Relaxed crystal structures

NbSeS (Pnma), relaxed in r2SCAN+D4:
{"group": "Pnma", "cell": {"a": 12.753, "b": 3.415, "c": 5.896}, "sites": [["Nb", "4c", 0.2507, 0.25, 0.2604], ["Se", "4c", 0.3841, 0.25, 0.5958], ["S", "4c", 0.1316, 0.25, 0.5932]]}

NbWS4 (Pmmn), relaxed in r2SCAN+D4:
{"group": "Pmmn", "origin": 2, "cell": {"a": 12.344, "b": 3.263, "c": 5.659}, "sites": [["Nb", "2a", 0.25, 0.25, 0.9243], ["W", "2b", 0.25, 0.75, 0.4136], ["S", "4f", 0.1265, 0.25, 0.5792], ["S", "4f", 0.8766, 0.25, 0.9097]]}

WS2 (P63/mmc), relaxed in r2SCAN+D4:
{"group": "P6_3/mmc", "cell": {"a": 3.172, "c": 12.552}, "sites": [["W", "2c", "1/3", "2/3", 0.25], ["S", "4f", "1/3", "2/3", 0.6257]]}
